Relaxed point defects in CaSiN2 (I-42d)

Each is one defect in a periodic cell, named by the atoms that it adds and removes. Nearby atoms may have rearranged, and its site needn't be the most stable one. Unless it was free, the lattice is the bulk crystal's, which may come from another functional.

B in place of one Si atom (BCa16N32Si15, charge +1), loosely relaxed in r2SCAN:
64
Lattice="5.23 5.23 -7.0083 5.23 5.23 7.0083 5.23 -5.23 -7.0083" pbc="T T T"
N 9.257 0.67 -11.381
B 10.629 0.483 -10.822
N 11.16 1.553 -9.938
Ca 7.692 0.049 -8.835
Si 10.454 2.7 -8.793
N 9.134 1.865 -8
N 6.518 3.35 -7.774
N 11.72 3.332 -7.775
N 6.438 -1.815 -7.7
Si 7.807 -2.615 -7.024
Ca 10.294 -0.078 -6.981
Si 7.846 2.514 -7.001
Ca 15.599 5.181 -6.998
Ca 10.314 5.161 -6.934
N 7.09 1.108 -6.282
N 13.835 3.747 -6.016
N 8.604 -1.527 -5.946
N 8.534 3.691 -5.888
Ca 5.402 -2.603 -5.373
Si 7.834 -0.091 -5.26
Ca 10.609 2.556 -5.304
Si 7.822 5.173 -5.263
Ca 5.398 2.65 -5.244
Si 13.126 5.148 -5.222
N 9.201 0.731 -4.531
N 4.013 0.762 -4.515
N 9.177 5.98 -4.509
N 6.569 -0.773 -4.276
N 11.799 4.487 -4.284
N 6.418 4.697 -4.29
Ca 8.053 2.639 -3.566
Ca 2.825 -2.589 -3.481
Si 5.25 0.058 -3.513
Si 10.462 0.107 -3.502
Si 10.449 5.306 -3.515
N 6.084 1.431 -2.77
N 11.18 1.543 -2.796
N 11.207 6.739 -2.817
N 9.688 4.12 -2.481
N 4.482 -1.06 -2.418
N 4.093 3.589 -2.055
Ca 7.63 5.311 -1.904
Ca 2.427 0.052 -1.83
Si 5.441 2.603 -1.751
Si 10.474 7.933 -1.77
Ca 7.751 0.012 -1.68
Si 10.455 2.724 -1.739
N 3.752 2.174 -1.267
N 9.096 7.113 -1.06
N 9.162 1.865 -0.942
N 6.581 3.375 -0.776
Si 7.905 2.54 0.037
Ca 10.268 5.259 -0.01
Si 7.858 7.758 -0.024
N 2.008 1.077 0.555
N 7.126 6.349 0.733
N 7.133 1.145 0.774
N 8.609 3.727 1.086
Si 7.873 5.159 1.769
Ca 5.425 2.6 1.893
N 6.619 4.524 2.8
Ca 7.936 7.822 3.372
Ca 2.776 2.691 3.512
N 4.505 4.131 4.53

B in place of one Si atom (BCa16N32Si15, charge +3), loosely relaxed in r2SCAN:
64
Lattice="5.23 5.23 -7.0083 5.23 5.23 7.0083 5.23 -5.23 -7.0083" pbc="T T T"
N 8.947 0.64 -11.417
N 9.507 -0.143 -10.574
N 11.285 1.548 -9.876
Si 10.515 2.662 -8.747
Ca 7.631 0.06 -8.587
N 9.231 1.8 -7.926
N 6.652 3.334 -7.885
N 11.789 3.327 -7.78
N 6.476 -1.867 -7.716
Si 7.905 2.51 -6.995
Ca 10.233 5.046 -6.954
Ca 10.381 -0.077 -6.767
N 7.105 1.1 -6.319
N 8.612 -1.523 -5.956
N 13.837 3.823 -6.01
N 8.536 3.674 -5.861
Si 12.831 5.082 -5.374
Ca 5.374 -2.728 -5.342
Si 7.806 -0.104 -5.262
Ca 5.386 2.599 -5.326
Ca 10.56 2.485 -5.243
Si 7.857 5.158 -5.228
N 6.482 -0.805 -4.371
N 9.121 0.696 -4.433
N 3.944 0.755 -4.418
N 11.634 4.405 -4.387
N 9.15 5.987 -4.441
N 6.55 4.602 -4.151
Si 5.22 0.001 -3.508
Si 10.424 0.066 -3.462
Ca 2.728 2.673 -3.538
Ca 8.005 2.664 -3.485
Si 10.408 5.263 -3.485
B 5.723 5.539 -3.457
Ca 2.736 -2.508 -3.373
N 6.058 1.383 -2.765
N 11.176 1.494 -2.751
N 11.241 6.655 -2.796
N 4.502 -1.143 -2.408
N 9.691 4.094 -2.426
Ca 2.5 0.106 -1.861
Ca 7.744 -0.005 -1.695
Si 10.45 2.696 -1.712
Ca 7.783 5.333 -1.72
Si 10.529 7.869 -1.744
Si 5.431 2.38 -1.592
N 3.824 2.135 -1.223
N 9.139 1.855 -0.902
N 9.239 7.089 -0.869
N 6.513 3.411 -0.828
Si 2.612 2.572 -0.006
Si 7.856 2.551 0.023
Si 7.901 7.769 0.017
Ca 10.296 5.15 0.143
N 1.978 1.055 0.618
N 6.991 1.14 0.654
N 7.145 6.37 0.762
N 8.549 3.705 1.11
Si 7.838 5.161 1.808
Ca 5.391 2.54 1.9
N 6.539 4.503 2.76
Ca 2.789 2.722 3.474
N 4.511 4.062 4.575
Ca 5.178 5.143 6.807

B in place of one Si atom (BCa16N32Si15, atomic moments summing to 0.7 μB), loosely relaxed in r2SCAN:
64
Lattice="5.23 5.23 -7.0083 5.23 5.23 7.0083 5.23 -5.23 -7.0083" pbc="T T T"
N 9.294 0.69 -11.438
B 10.634 0.451 -10.796
N 11.161 1.539 -9.928
Ca 7.716 0.074 -8.826
Si 10.45 2.706 -8.814
N 9.14 1.893 -7.98
N 6.538 -1.857 -7.779
N 11.745 3.347 -7.829
N 6.501 3.355 -7.762
Ca 10.294 -0.075 -7.039
Si 7.839 2.528 -6.994
Ca 15.553 5.192 -6.993
Ca 10.335 5.151 -6.915
N 7.087 1.112 -6.293
N 8.599 -1.501 -5.951
N 13.826 3.724 -6.004
N 8.518 3.712 -5.887
Ca 5.403 -2.594 -5.331
Si 7.834 -0.074 -5.257
Ca 10.602 2.548 -5.273
Ca 5.383 2.645 -5.212
Si 13.145 5.144 -5.225
Si 7.794 5.181 -5.229
N 3.966 0.771 -4.519
N 9.169 0.759 -4.484
N 9.177 5.978 -4.501
N 6.567 -0.748 -4.268
N 11.816 4.496 -4.275
N 6.439 4.656 -4.221
Ca 2.794 -2.58 -3.56
Si 5.223 0.078 -3.523
Si 10.459 0.092 -3.512
Ca 2.74 2.632 -3.542
Ca 7.995 2.68 -3.502
Si 10.458 5.317 -3.512
N 6.009 1.471 -2.791
N 11.215 1.511 -2.806
N 11.217 6.747 -2.817
N 4.459 -1.099 -2.487
N 9.716 4.122 -2.474
N 4.3 3.907 -2.257
Ca 7.608 5.292 -1.872
Ca 2.461 0.028 -1.759
Ca 7.722 0.044 -1.762
Si 10.49 2.708 -1.759
Si 10.472 7.932 -1.771
Si 5.29 2.606 -1.707
N 9.101 7.102 -1.062
N 9.165 1.875 -0.979
N 3.934 1.814 -0.918
N 6.559 3.341 -0.781
Si 2.638 2.54 0.009
Si 7.898 2.544 0.009
Ca 10.291 5.234 -0.049
Si 7.853 7.759 -0.039
N 1.863 1.123 0.7
N 7.096 6.345 0.684
N 7.167 1.14 0.777
N 8.613 3.747 1.045
Si 7.847 5.168 1.735
Ca 5.391 2.582 1.768
N 6.576 4.502 2.732
Ca 2.775 2.681 3.508
N 4.501 4.129 4.533

B in place of one Si atom (BCa16N32Si15, charge +2, atomic moments summing to 0.7 μB), loosely relaxed in r2SCAN:
64
Lattice="5.23 5.23 -7.0083 5.23 5.23 7.0083 5.23 -5.23 -7.0083" pbc="T T T"
N 8.914 0.674 -11.348
N 9.443 -0.241 -10.444
Ca 7.959 2.695 -10.404
N 11.254 1.501 -9.887
Si 10.507 2.641 -8.766
Ca 7.682 0.095 -8.67
N 9.226 1.822 -7.899
N 6.626 3.339 -7.859
N 6.514 -1.85 -7.778
N 11.795 3.316 -7.822
Si 7.895 2.52 -6.98
Ca 10.27 5.031 -6.913
Ca 10.377 -0.064 -6.8
N 7.098 1.12 -6.285
N 8.613 -1.507 -5.967
N 13.826 3.816 -6.036
N 8.542 3.695 -5.868
Si 7.81 -0.098 -5.257
Ca 5.367 2.639 -5.289
Si 12.902 5.121 -5.339
Ca 5.339 -2.777 -5.249
Ca 10.568 2.487 -5.234
Si 7.846 5.171 -5.218
N 9.157 6.006 -4.459
N 6.491 -0.813 -4.367
N 9.132 0.7 -4.436
N 3.942 0.764 -4.415
N 11.633 4.424 -4.425
N 6.565 4.587 -4.155
Si 5.22 -0.004 -3.516
Si 10.434 0.065 -3.468
Ca 2.746 2.718 -3.519
Ca 7.999 2.662 -3.502
Si 10.415 5.274 -3.508
B 5.645 5.457 -3.453
N 6.059 1.376 -2.761
N 11.194 1.493 -2.769
N 11.23 6.666 -2.8
N 9.696 4.092 -2.461
N 4.497 -1.159 -2.435
Ca 2.505 0.09 -1.848
Ca 7.771 5.327 -1.757
Ca 7.757 -0.004 -1.689
Si 10.466 2.702 -1.738
Si 10.52 7.87 -1.743
Si 5.437 2.363 -1.577
N 3.849 2.077 -1.17
N 9.151 1.871 -0.926
N 9.217 7.078 -0.901
N 6.516 3.41 -0.831
Si 2.607 2.576 -0.003
Si 7.873 2.56 0.015
Si 7.895 7.765 0.003
Ca 10.324 5.152 0.122
N 1.942 1.085 0.647
N 7.023 1.149 0.646
N 7.135 6.371 0.755
N 8.563 3.724 1.092
Si 7.842 5.17 1.799
Ca 5.388 2.547 1.877
N 6.543 4.499 2.746
Ca 2.777 2.709 3.499
N 4.516 4.071 4.575
Ca 5.162 5.157 6.858

B in place of one Si atom (BCa40N80Si39, charge -1), relaxed in r2SCAN:
160
Lattice="10.4601 5.23 -7.0083 -5.23 10.4601 -7.0083 10.4601 5.23 7.0083" pbc="T T T"
N 6.482 15.015 -11.327
Ca 7.844 13.086 -10.601
Ca 2.625 13.079 -10.424
N 6.013 11.78 -9.658
N 4.555 14.438 -9.7
N 9.708 14.362 -9.655
N 0.752 11.769 -9.643
Ca 7.747 15.658 -8.943
Ca 7.863 10.477 -8.773
Si 5.26 13.125 -8.807
Si 10.472 13.054 -8.772
Si 10.456 18.296 -8.768
Ca 2.599 10.469 -8.742
N 9.116 17.514 -7.953
N 9.165 7.077 -7.881
N -1.277 12.326 -7.859
N 9.191 12.294 -7.863
N 3.928 12.355 -7.943
N 6.568 13.827 -7.88
N 11.771 13.829 -7.892
N 6.558 8.604 -7.843
Ca 10.402 15.675 -7.069
Si 2.617 7.847 -7.008
Si 7.879 7.834 -6.973
Ca -0.022 10.459 -6.967
Ca 5.231 10.485 -7.048
Si 2.629 13.108 -7.043
Si 7.87 13.064 -7.008
Si 13.065 18.284 -7.008
Ca 10.462 5.23 -6.911
Ca 10.478 10.4 -6.945
N 7.096 11.741 -6.156
N 1.859 11.787 -6.174
N 12.294 16.963 -6.152
N 7.126 6.536 -6.072
N 8.639 9.115 -6.061
N -1.892 9.157 -6.071
N 3.38 9.163 -6.144
N 12.324 11.769 -6.125
N 3.386 14.394 -6.133
N 8.612 14.353 -6.091
N 13.829 14.384 -6.124
N 13.828 19.586 -6.137
Ca -0.005 7.828 -5.274
Ca 5.237 7.863 -5.275
Si 2.614 10.48 -5.282
Ca 5.248 13.093 -5.288
Ca 10.471 13.07 -5.269
Si 7.838 15.682 -5.256
Si 7.895 5.203 -5.21
Si -2.663 10.49 -5.21
Si 7.857 10.456 -5.248
Si 13.098 10.472 -5.244
Si 13.055 15.681 -5.244
Ca 10.476 18.29 -5.243
Ca 10.496 7.745 -5.072
Ca 15.657 18.405 -5.074
N 6.55 4.45 -4.36
N -1.307 5.982 -4.373
N 3.936 5.981 -4.418
N 1.295 9.712 -4.42
N 6.538 9.711 -4.375
N 11.79 9.707 -4.362
N -1.319 11.242 -4.357
N 3.927 11.24 -4.41
N 9.161 11.234 -4.375
N 6.538 14.922 -4.372
N 11.762 14.912 -4.351
N 9.148 16.45 -4.379
N 14.361 16.445 -4.36
N 9.208 5.907 -4.315
N 14.389 11.241 -4.348
Ca 7.849 7.838 -3.593
Si 0.009 5.217 -3.515
Si 5.236 5.233 -3.511
B 10.461 5.231 -3.505
Ca 2.616 7.847 -3.539
Si -0.004 10.46 -3.511
Si 5.223 10.476 -3.514
Si 10.463 10.456 -3.497
Si 15.706 10.469 -3.493
Ca 2.625 13.076 -3.51
Ca 7.847 13.086 -3.497
Ca 13.076 13.077 -3.469
Si 10.447 15.683 -3.493
Si 15.69 15.696 -3.497
Ca 13.068 7.845 -3.414
N 0.781 6.534 -2.659
N 11.138 6.485 -2.692
N 4.452 9.16 -2.657
N -0.757 3.918 -2.627
N 4.459 3.932 -2.631
N 5.986 6.561 -2.648
N 9.68 9.142 -2.648
N 14.941 9.154 -2.633
N 0.774 11.761 -2.632
N 5.99 11.775 -2.629
N 11.211 11.756 -2.589
N 16.47 11.765 -2.597
N 4.462 14.384 -2.637
N 9.684 14.388 -2.596
N 14.943 14.396 -2.588
Ca 7.948 5.267 -1.936
Si 0.012 2.608 -1.752
Si 5.238 2.626 -1.76
Si 10.434 7.798 -1.798
Si 5.222 7.868 -1.764
Ca 7.831 10.448 -1.764
Si 5.222 13.084 -1.752
Ca 2.622 5.243 -1.739
Ca 18.325 10.446 -1.718
Ca 2.612 10.453 -1.739
Ca 13.095 10.457 -1.733
Si 10.444 13.074 -1.726
Si 15.711 13.078 -1.725
Ca 7.83 15.709 -1.718
N 1.341 3.382 -0.918
N 6.58 3.409 -0.947
N 3.925 7.094 -0.882
N 9.128 7.095 -0.869
N 6.505 8.629 -0.857
N 11.768 8.568 -0.937
N 16.973 8.596 -0.853
N 3.894 12.311 -0.915
N 14.394 12.312 -0.861
N 6.53 13.846 -0.875
N 11.761 13.84 -0.864
N 9.137 12.319 -0.833
Ca 5.292 5.246 -0.062
Ca 10.462 5.23 -0.095
Si 2.63 2.639 0
Si 2.617 7.846 0
Si 13.065 7.815 -0.034
Si 7.824 7.859 0
Ca 10.464 10.436 -0.041
Ca 15.717 10.462 0.041
Si 7.815 13.089 0.035
Ca 5.216 10.52 0.062
N 13.834 9.136 0.835
N 1.865 1.337 0.87
N 3.399 3.96 0.856
N 12.307 6.529 0.874
N 7.081 6.57 0.917
N 8.597 9.182 0.853
N 7.054 11.808 0.945
N 12.313 11.76 0.863
Ca 10.445 7.828 1.719
Ca 5.221 7.851 1.739
Si 13.078 10.443 1.726
Ca 5.216 2.631 1.766
Si 7.854 5.241 1.753
Si 7.836 10.467 1.76
N 6.544 4.473 2.627
N 9.154 6.001 2.638
N 6.53 9.689 2.631
N 11.764 9.683 2.596
Si 10.461 5.231 3.504
Ca 7.845 7.838 3.511
Ca 13.068 7.848 3.498
N 11.231 6.539 4.37
